Relaxed point defects in PtSSe (P3m1)

Each is one defect in a periodic cell, named by the atoms that it adds and removes. Nearby atoms may have rearranged, and its site needn't be the most stable one. Unless it was free, the lattice is the bulk crystal's, which may come from another functional.

One S vacancy (Pt18S17Se18, charge -2), loosely relaxed in r2SCAN+rVV10:
53
Lattice="-10.9234 0 0 -5.4617 -9.46 0 -5.4617 3.1533 10.3571" pbc="T T T"
Pt -10.928 -6.328 0.043
Pt -7.247 -6.292 0.042
Pt -3.659 -6.302 0.001
Pt -10.905 -0.016 0.039
Pt -3.618 0 0.041
S -7.325 -4.205 1.15
S -9.117 -1.109 1.136
S -12.786 -7.387 1.218
S -9.054 -7.351 1.231
S -10.911 -4.195 1.168
S -3.649 -4.228 1.206
S -5.47 -1.061 1.212
S -1.778 -1.077 1.208
Se -16.391 -5.315 3.724
Se -12.735 -5.244 3.806
Se -9.102 -5.235 3.831
Se -14.576 -2.082 3.8
Se -10.909 -2.087 3.832
Se -7.271 -2.088 3.84
Se -9.124 1.05 3.796
Se -12.693 1.086 3.775
Se -5.461 1.066 3.826
Pt -14.562 -6.308 5.11
Pt -7.268 -6.3 5.133
Pt -5.453 -3.162 5.126
Pt -12.743 -3.146 5.131
Pt -3.614 0.025 5.115
Pt -10.916 -6.295 5.155
Pt -9.088 -3.146 5.168
Pt -10.911 0.011 5.159
Pt -7.275 0.012 5.151
S -16.369 -7.343 6.334
S -12.742 -7.342 6.348
S -14.559 -4.22 6.309
S -12.743 -1.048 6.335
S -9.081 -7.352 6.354
S -10.919 -4.196 6.363
S -7.253 -4.216 6.35
S -9.078 -1.044 6.372
S -5.409 -1.011 6.369
Se -16.457 0.954 8.839
Se -14.748 -2.123 8.903
Se -18.112 -2.077 9.001
Se -12.748 1.049 8.987
Se -9.113 1.068 9.049
Se -16.374 -5.26 9.071
Se -20.083 -5.228 9.084
Se -12.683 -5.218 9.138
Se -10.936 -2.132 9.077
Pt -14.611 -0.031 10.232
Pt -7.281 -0.005 10.337
Pt -12.76 3.134 10.346
Pt -10.938 0 10.355

One S vacancy (Pt18S17Se18, charge -1, atomic moments summing to 0.8 μB), loosely relaxed in r2SCAN+rVV10:
53
Lattice="-10.9234 0 0 -5.4617 -9.46 0 -5.4617 3.1533 10.3571" pbc="T T T"
Pt -10.931 -6.31 0.028
Pt -7.269 -6.299 0.024
Pt -12.757 -3.152 0.027
Pt -5.475 -3.16 0.007
Pt -3.633 0.004 0.024
S -12.779 -7.376 1.201
S -9.07 -7.353 1.218
S -10.918 -4.203 1.212
S -7.303 -4.218 1.18
S -3.658 -4.238 1.217
S -9.118 -1.066 1.155
S -5.469 -1.058 1.21
S -1.787 -1.041 1.207
Se -16.386 -5.307 3.756
Se -12.737 -5.252 3.812
Se -9.1 -5.245 3.828
Se -14.56 -2.092 3.774
Se -10.912 -2.089 3.824
Se -7.285 -2.095 3.804
Se -12.702 1.084 3.79
Se -9.117 1.056 3.814
Se -5.46 1.074 3.802
Pt -14.556 -6.31 5.132
Pt -7.27 -6.306 5.145
Pt -5.45 -3.164 5.091
Pt -12.74 -3.149 5.126
Pt -7.272 0.006 5.126
Pt -3.62 0.012 5.096
Pt -10.915 -6.301 5.15
Pt -9.09 -3.149 5.152
Pt -10.913 0.004 5.157
S -16.368 -7.353 6.348
S -12.73 -7.361 6.349
S -9.088 -7.369 6.347
S -14.562 -4.203 6.311
S -7.25 -4.203 6.337
S -12.747 -1.052 6.327
S -5.422 -1.049 6.287
S -10.915 -4.199 6.356
S -9.075 -1.05 6.357
Se -16.441 0.952 8.939
Se -14.677 -2.094 8.973
Se -18.15 -2.049 9.022
Se -12.753 1.045 9.011
Se -20.068 -5.232 9.052
Se -16.383 -5.248 9.052
Se -12.707 -5.225 9.094
Se -10.935 -2.133 9.072
Se -9.113 1.059 9.056
Pt -9.112 -3.163 10.348
Pt -14.593 -0.018 10.309
Pt -16.366 3.146 10.347
Pt -12.755 3.144 10.343

One Se vacancy (Pt18S18Se17, charge -2, atomic moments summing to 1.6 μB), loosely relaxed in r2SCAN+rVV10:
53
Lattice="-10.9234 0 0 -5.4617 -9.46 0 -5.4617 3.1533 10.3571" pbc="T T T"
S -9.108 -7.364 1.12
S -7.293 -4.224 1.133
S -5.463 -1.057 1.141
S -12.771 -7.387 1.177
S -5.467 -7.362 1.153
S -10.909 -4.227 1.158
S -3.652 -4.214 1.154
S -1.83 -1.051 1.156
S -9.103 -1.01 1.218
Se -10.914 -2.062 3.845
Se -7.281 -2.071 3.847
Se -5.493 1.056 3.846
Se -16.352 -5.269 3.888
Se -12.77 -5.269 3.864
Se -9.092 -5.258 3.857
Se -14.562 -2.101 3.864
Se -12.698 1.057 3.868
Pt -14.555 -6.367 5.182
Pt -18.185 -6.31 5.202
Pt -10.925 -6.309 5.181
Pt -16.368 -3.143 5.207
Pt -12.744 -3.145 5.196
Pt -9.093 -3.14 5.17
Pt -14.556 -0.009 5.185
Pt -10.853 0.035 5.162
Pt -7.328 0.031 5.152
S -16.313 -7.397 6.344
S -12.779 -7.395 6.324
S -9.088 -0.999 6.315
S -9.093 -7.371 6.379
S -10.911 -4.202 6.37
S -7.27 -4.199 6.389
S -12.816 -1.111 6.447
S -5.38 -1.085 6.426
S -14.546 -4.098 6.487
Se -14.595 -2.102 8.949
Se -20.045 -5.257 8.988
Se -16.408 -5.261 8.957
Se -12.758 -5.264 8.953
Se -18.222 -2.098 8.987
Se -10.939 -2.098 8.962
Se -9.112 1.04 8.967
Se -16.394 1.053 9.001
Se -12.766 1.059 8.977
Pt -18.219 -6.309 10.307
Pt -14.575 -6.315 10.283
Pt -10.937 -6.306 10.314
Pt -16.408 -3.17 10.307
Pt -12.754 -3.165 10.281
Pt -9.118 -3.159 10.304
Pt -14.572 0.006 10.322
Pt -10.938 -0.006 10.296
Pt -7.29 -0.006 10.319

One Se vacancy (Pt18S18Se17, charge -1, atomic moments summing to 0.8 μB), loosely relaxed in r2SCAN+rVV10:
53
Lattice="-10.9234 0 0 -5.4617 -9.46 0 -5.4617 3.1533 10.3571" pbc="T T T"
S -12.771 -7.381 1.17
S -9.106 -7.375 1.162
S -5.451 -7.363 1.155
S -10.925 -4.22 1.189
S -7.285 -4.218 1.168
S -3.654 -4.22 1.158
S -5.466 -1.056 1.154
S -1.827 -1.053 1.166
S -9.104 -1.009 1.206
Se -12.788 -5.301 3.849
Se -14.563 -2.101 3.79
Se -10.877 -2.053 3.826
Se -12.676 1.081 3.834
Se -5.532 1.051 3.84
Se -16.361 -5.278 3.88
Se -9.1 -5.256 3.853
Se -7.288 -2.066 3.863
Pt -12.729 -3.149 5.119
Pt -3.628 0.001 5.109
Pt -14.585 -6.36 5.216
Pt -18.193 -6.307 5.194
Pt -10.939 -6.317 5.17
Pt -16.355 -3.138 5.172
Pt -9.092 -3.148 5.177
Pt -10.867 0.03 5.207
Pt -7.349 0.012 5.19
S -9.102 -7.383 6.348
S -10.925 -4.205 6.349
S -12.748 -1.068 6.306
S -16.344 -7.385 6.378
S -12.786 -7.393 6.352
S -7.261 -4.198 6.383
S -14.519 -4.109 6.401
S -5.347 -1.07 6.364
S -9.094 -1.028 6.364
Se -20.044 -5.258 8.981
Se -12.76 -5.256 8.98
Se -16.399 -5.248 8.982
Se -18.21 -2.095 8.997
Se -14.592 -2.102 9.017
Se -10.95 -2.1 8.982
Se -16.395 1.045 9.014
Se -12.774 1.046 8.997
Se -9.114 1.046 8.984
Pt -18.218 -6.309 10.307
Pt -14.575 -6.314 10.306
Pt -10.935 -6.306 10.317
Pt -16.406 -3.166 10.339
Pt -12.752 -3.167 10.323
Pt -9.115 -3.157 10.298
Pt -10.938 -0.005 10.312
Pt -7.293 -0.008 10.331
Pt -14.577 0.005 10.355

One Pt vacancy (Pt17S18Se18, charge -4), relaxed in r2SCAN+rVV10:
53
Lattice="-10.9234 0 0 -5.4617 -9.46 0 -5.4617 3.1533 10.3571" pbc="T T T"
Pt -14.581 -6.31 0.03
Pt -5.47 -3.143 0.01
Pt -3.619 -0.003 0.027
Pt -7.262 -6.315 0.056
S -10.922 -4.187 1.141
S -12.75 -7.369 1.174
S -9.091 -7.368 1.205
S -7.293 -4.175 1.226
S -3.638 -4.184 1.237
S -9.033 -1.12 1.21
S -5.481 -1.054 1.215
S -1.894 -1.144 1.27
S -5.441 -7.226 1.36
Se -16.414 -5.256 3.713
Se -12.755 1.046 3.75
Se -12.743 -5.254 3.802
Se -9.127 -5.247 3.821
Se -14.587 -2.067 3.78
Se -10.923 -2.099 3.773
Se -7.284 -2.089 3.823
Se -9.106 1.037 3.764
Se -5.476 1.06 3.847
Pt -14.575 -6.312 5.086
Pt -7.287 -6.312 5.098
Pt -9.106 -3.156 5.148
Pt -5.463 -3.159 5.126
Pt -12.749 -3.15 5.111
Pt -10.927 -0.002 5.099
Pt -3.643 0.005 5.144
Pt -10.93 -6.305 5.169
Pt -7.286 0.005 5.165
S -16.385 -7.36 6.284
S -14.571 -4.222 6.286
S -7.262 -4.244 6.327
S -12.739 -1.053 6.313
S -9.106 -1.05 6.342
S -9.091 -7.353 6.381
S -12.753 -7.345 6.377
S -10.93 -4.201 6.371
S -5.438 -1.049 6.396
Se -16.41 1.052 8.93
Se -20.074 -5.215 9.023
Se -16.375 -5.246 9.006
Se -18.224 -2.114 8.99
Se -14.553 -2.133 8.999
Se -12.762 1.069 9.019
Se -9.106 1.077 9.046
Se -12.682 -5.26 9.111
Se -10.933 -2.109 9.078
Pt -18.236 -6.304 10.337
Pt -16.386 -3.15 10.337
Pt -14.582 0.017 10.309
Pt -7.281 0.016 10.333

One Pt vacancy (Pt17S18Se18, charge -2), loosely relaxed in r2SCAN+rVV10:
53
Lattice="-10.9234 0 0 -5.4617 -9.46 0 -5.4617 3.1533 10.3571" pbc="T T T"
Pt -12.77 -9.444 0.011
Pt -14.539 -6.276 0.039
Pt -5.444 -3.138 0.001
Pt -3.615 -0.002 0.014
Pt -7.227 -6.321 0.053
S -9.175 -1.043 1.068
S -12.717 -7.356 1.209
S -9.067 -7.373 1.21
S -10.898 -4.187 1.156
S -7.273 -4.17 1.212
S -3.593 -4.144 1.231
S -5.443 -1.056 1.197
S -1.872 -1.12 1.243
S -5.413 -7.225 1.336
Se -16.418 -5.281 3.706
Se -12.749 -5.248 3.792
Se -9.124 -5.249 3.805
Se -14.606 -2.078 3.808
Se -10.935 -2.093 3.773
Se -7.294 -2.085 3.829
Se -12.763 1.046 3.777
Se -9.094 1.015 3.773
Se -5.465 1.051 3.838
Pt -14.582 -6.321 5.071
Pt -10.931 -6.304 5.144
Pt -7.291 -6.319 5.1
Pt -9.119 -3.156 5.133
Pt -5.471 -3.162 5.137
Pt -12.763 -3.146 5.111
Pt -10.93 -0.007 5.105
Pt -7.28 0.004 5.163
Pt -3.64 0.013 5.16
S -16.38 -7.363 6.294
S -12.761 -7.339 6.343
S -14.584 -4.23 6.278
S -10.933 -4.208 6.338
S -7.295 -4.247 6.334
S -12.734 -1.055 6.332
S -9.106 -1.055 6.338
S -9.082 -7.321 6.376
S -5.433 -1.038 6.405
Se -16.394 0.989 8.887
Se -16.391 -5.239 9.016
Se -12.764 -5.216 9.037
Se -18.197 -2.12 9.005
Se -14.525 -2.141 9.014
Se -12.739 1.081 9.024
Se -9.088 1.077 9.03
Se -10.901 -2.106 9.061
Se -20.282 -5.345 9.33
Pt -14.568 0.004 10.296
Pt -7.253 0.018 10.318
Pt -16.361 -3.153 10.353

One Pt vacancy (Pt17S18Se18, charge -3, atomic moments summing to 0.7 μB), relaxed in r2SCAN+rVV10:
53
Lattice="-10.9234 0 0 -5.4617 -9.46 0 -5.4617 3.1533 10.3571" pbc="T T T"
Pt -12.774 -9.458 0.001
Pt -14.549 -6.291 0.046
Pt -5.456 -3.141 0.018
Pt -3.609 -0.007 0.036
Pt -7.237 -6.334 0.067
S -12.729 -7.369 1.194
S -9.078 -7.375 1.221
S -10.903 -4.193 1.162
S -7.28 -4.188 1.217
S -3.614 -4.174 1.243
S -9.062 -1.108 1.194
S -5.465 -1.051 1.217
S -1.88 -1.133 1.283
S -5.416 -7.215 1.371
Se -16.424 -5.258 3.709
Se -12.768 1.051 3.75
Se -12.757 -5.25 3.784
Se -9.131 -5.244 3.807
Se -14.606 -2.072 3.78
Se -10.937 -2.095 3.76
Se -7.292 -2.089 3.819
Se -9.109 1.031 3.753
Se -5.482 1.058 3.833
Pt -14.587 -6.314 5.069
Pt -10.939 -6.299 5.144
Pt -7.297 -6.314 5.093
Pt -9.118 -3.153 5.131
Pt -5.476 -3.159 5.133
Pt -12.764 -3.149 5.096
Pt -10.936 0.001 5.086
Pt -3.65 0.01 5.136
Pt -7.296 0.004 5.153
S -16.391 -7.359 6.279
S -12.765 -7.343 6.342
S -14.582 -4.224 6.276
S -10.94 -4.195 6.341
S -7.282 -4.24 6.325
S -12.744 -1.053 6.302
S -9.12 -1.05 6.329
S -9.096 -7.347 6.36
S -5.446 -1.034 6.394
Se -16.402 1.029 8.94
Se -16.376 -5.248 9.022
Se -18.198 -2.108 9.011
Se -14.533 -2.142 9.013
Se -12.751 1.071 9.031
Se -12.708 -5.257 9.089
Se -20.112 -5.235 9.097
Se -10.911 -2.111 9.086
Se -9.092 1.073 9.055
Pt -18.184 0.015 10.345
Pt -14.571 0.009 10.317
Pt -16.367 -3.156 10.354

One interstitial Se atom (Pt18S18Se19, charge -2), loosely relaxed in r2SCAN+rVV10:
55
Lattice="-10.9234 0 0 -5.4617 -9.46 0 -5.4617 3.1533 10.3571" pbc="T T T"
S -1.887 -1.095 0.901
S -12.778 -7.4 1.089
S -9.123 -7.385 1.091
S -10.937 -4.221 1.075
S -7.246 -4.179 1.146
S -3.613 -4.167 1.09
S -5.415 -1.055 1.066
S -8.616 -1.389 1.275
S -5.488 -6.831 1.359
Se -10.189 0.248 1.654
Se -16.334 -5.196 3.901
Se -12.727 -5.22 3.875
Se -9.059 -5.214 3.859
Se -14.557 -2.066 3.869
Se -7.214 -2.057 3.948
Se -10.881 -2.044 3.904
Se -12.669 1.08 3.87
Se -5.441 1.073 3.889
Se -9.038 1.137 4.03
Pt -18.163 -6.263 5.208
Pt -10.88 -6.268 5.194
Pt -12.713 -3.108 5.193
Pt -9.057 -3.132 5.223
Pt -14.512 0.031 5.19
Pt -14.518 -6.239 5.287
Pt -16.342 -3.114 5.255
Pt -10.874 0.04 5.283
Pt -7.222 0.035 5.294
S -16.355 -7.307 6.447
S -9.056 -7.333 6.394
S -10.887 -4.181 6.393
S -7.242 -4.19 6.415
S -14.517 -4.12 6.431
S -12.716 -1.039 6.396
S -12.668 -7.3 6.464
S -9.049 -1.058 6.458
S -5.377 -1.011 6.453
Se -12.881 -5.111 8.819
Se -16.342 0.852 8.782
Se -20.129 -5.289 8.948
Se -16.451 -5.214 8.875
Se -18.236 -2.182 8.882
Se -14.606 -2.15 8.884
Se -10.95 -2.097 8.94
Se -12.733 1.02 8.887
Se -9.123 1.053 8.859
Pt -11.147 -6.418 9.897
Pt -14.61 -6.294 10.16
Pt -16.423 -3.177 10.239
Pt -14.528 -0.088 10.224
Pt -10.908 0.003 10.236
Pt -7.297 -0.05 10.157
Pt -12.732 3.103 10.225
Pt -12.785 -3.102 10.282
Pt -9.141 -3.15 10.273

Pt in place of one S atom (Pt19S17Se18, charge -2), relaxed in r2SCAN+rVV10:
54
Lattice="-10.9234 0 0 -5.4617 -9.46 0 -5.4617 3.1533 10.3571" pbc="T T T"
Pt -10.919 -6.322 0
Pt -5.456 -3.164 0.025
Pt -7.27 -0.015 0.026
Pt -3.622 -0.008 0.02
Pt -14.545 -6.306 0.112
Pt -7.258 -6.324 0.065
Pt -10.908 -0.025 0.089
S -9.087 -7.359 1.206
S -10.901 -4.221 1.169
S -7.304 -4.218 1.191
S -3.613 -4.196 1.244
S -9.078 -1.099 1.217
S -5.442 -1.063 1.213
S -1.798 -1.08 1.225
S -12.705 -7.385 1.257
Pt -16.392 -7.335 1.772
Se -14.774 -8.304 3.538
Se -16.418 -5.355 3.615
Se -12.719 1.12 3.685
Se -12.739 -5.242 3.76
Se -9.122 -5.231 3.785
Se -14.587 -2.083 3.8
Se -10.922 -2.098 3.765
Se -7.254 -2.059 3.832
Se -5.489 1.031 3.837
Pt -14.584 -6.311 5.02
Pt -10.935 0.018 5.047
Pt -10.936 -6.3 5.115
Pt -7.283 -6.298 5.071
Pt -12.743 -3.149 5.095
Pt -9.1 -3.129 5.111
Pt -5.456 -3.141 5.125
Pt -3.631 0.015 5.119
Pt -7.285 0.01 5.15
S -16.377 -7.356 6.247
S -12.8 -7.352 6.269
S -9.082 -7.34 6.308
S -14.555 -4.238 6.28
S -10.925 -4.192 6.31
S -7.261 -4.205 6.297
S -12.708 -1.047 6.304
S -9.109 -0.997 6.271
S -5.252 -1.106 6.481
Se -14.655 -2.088 8.935
Se -16.397 1.005 8.932
Se -16.378 -5.268 9.04
Se -18.202 -2.101 9.019
Se -12.731 1.05 9.027
Se -9.103 1.048 9.042
Se -12.677 -5.241 9.127
Se -10.911 -2.166 9.139
Se -20.068 -5.227 9.158
Pt -14.57 -0.019 10.307
Pt -18.193 -0.013 10.35

Pt in place of one Se atom (Pt19S18Se17, charge -2), loosely relaxed in r2SCAN+rVV10:
54
Lattice="-10.9234 0 0 -5.4617 -9.46 0 -5.4617 3.1533 10.3571" pbc="T T T"
Pt -9.103 -3.159 0.016
Pt -5.458 -3.165 0.041
Pt -12.73 -3.144 0.041
Pt -3.616 0.006 0.027
Pt -14.515 -6.311 0.095
Pt -10.872 0.005 0.127
Pt -7.249 0.007 0.056
S -9.083 -7.315 1.163
S -10.889 -4.222 1.197
S -7.319 -4.23 1.184
S -5.43 -1.059 1.236
S -12.702 -7.407 1.298
S -3.623 -4.204 1.252
S -1.804 -1.053 1.258
S -9.028 -0.91 1.422
S -16.022 -7.534 1.554
Pt -14.59 -8.447 3.299
Se -12.786 1.078 3.749
Se -16.429 -5.25 3.767
Se -12.779 -5.267 3.777
Se -9.134 -5.263 3.813
Se -14.589 -2.1 3.809
Se -10.946 -2.119 3.757
Se -7.287 -2.099 3.813
Se -5.506 1.043 3.806
Pt -14.605 -6.355 5.026
Pt -10.927 0.005 5.009
Pt -7.379 0.029 5.047
Pt -10.964 -6.318 5.126
Pt -7.3 -6.313 5.116
Pt -12.759 -3.164 5.116
Pt -9.127 -3.153 5.116
Pt -5.463 -3.168 5.14
Pt -3.651 -0.001 5.114
S -16.353 -7.409 6.215
S -12.838 -7.393 6.241
S -9.133 -0.996 6.23
S -9.118 -7.369 6.332
S -10.939 -4.212 6.33
S -7.293 -4.212 6.337
S -12.722 -1.064 6.304
S -14.56 -4.202 6.374
S -5.381 -1.1 6.365
Se -14.791 -1.983 8.828
Se -16.375 -5.268 9.037
Se -18.234 -2.072 9.037
Se -20.015 -5.241 9.119
Se -12.67 -5.235 9.126
Se -10.923 -2.152 9.127
Se -9.094 1.048 9.066
Se -16.389 1.101 9.073
Se -12.751 1.057 9.075
Pt -16.376 -3.151 10.34
Pt -12.798 -3.118 10.35

Pt in place of one Se atom (Pt19S18Se17, charge -3, atomic moments summing to 0.8 μB), loosely relaxed in r2SCAN+rVV10:
54
Lattice="-10.9234 0 0 -5.4617 -9.46 0 -5.4617 3.1533 10.3571" pbc="T T T"
Pt -12.74 -3.178 0.039
Pt -5.475 -3.178 0.02
Pt -3.648 -0.024 0.012
Pt -14.575 -6.331 0.132
Pt -10.924 -0.009 0.146
Pt -7.313 -0.013 0.156
S -9.092 -7.315 1.091
S -10.842 -4.269 1.117
S -7.348 -4.279 1.091
S -3.646 -4.206 1.256
S -5.448 -1.087 1.25
S -1.84 -1.081 1.26
S -16.236 -7.463 1.473
S -12.974 -7.508 1.544
S -9.123 -0.787 1.587
Pt -14.567 -8.431 3.181
Se -16.375 -5.204 3.823
Se -12.752 -5.201 3.803
Se -9.095 -5.25 3.809
Se -10.951 -2.114 3.773
Se -7.252 -2.112 3.789
Se -12.762 1.076 3.781
Se -5.444 1.072 3.782
Se -14.566 -2.081 3.877
Pt -14.551 -6.347 5.006
Pt -10.868 0.032 4.965
Pt -7.33 0.043 4.973
Pt -10.929 -6.292 5.117
Pt -7.262 -6.295 5.13
Pt -9.097 -3.135 5.105
Pt -16.374 -3.123 5.206
Pt -12.744 -3.123 5.194
Pt -3.634 0.02 5.167
S -16.289 -7.402 6.188
S -12.808 -7.394 6.186
S -9.095 -0.955 6.17
S -9.093 -7.337 6.342
S -10.904 -4.195 6.336
S -7.282 -4.195 6.354
S -12.775 -1.062 6.424
S -5.403 -1.053 6.424
S -14.554 -4.021 6.562
Se -14.571 -2.168 8.52
Se -16.455 -5.303 9.079
Se -12.701 -5.32 9.058
Se -18.241 -2.14 9.09
Se -10.89 -2.137 9.056
Se -9.106 1.019 9.058
Se -16.386 1.079 9.094
Se -12.763 1.084 9.073
Se -20.037 -5.269 9.179
Pt -16.327 -3.154 10.269
Pt -12.782 -3.17 10.251
Pt -14.563 -0.086 10.264
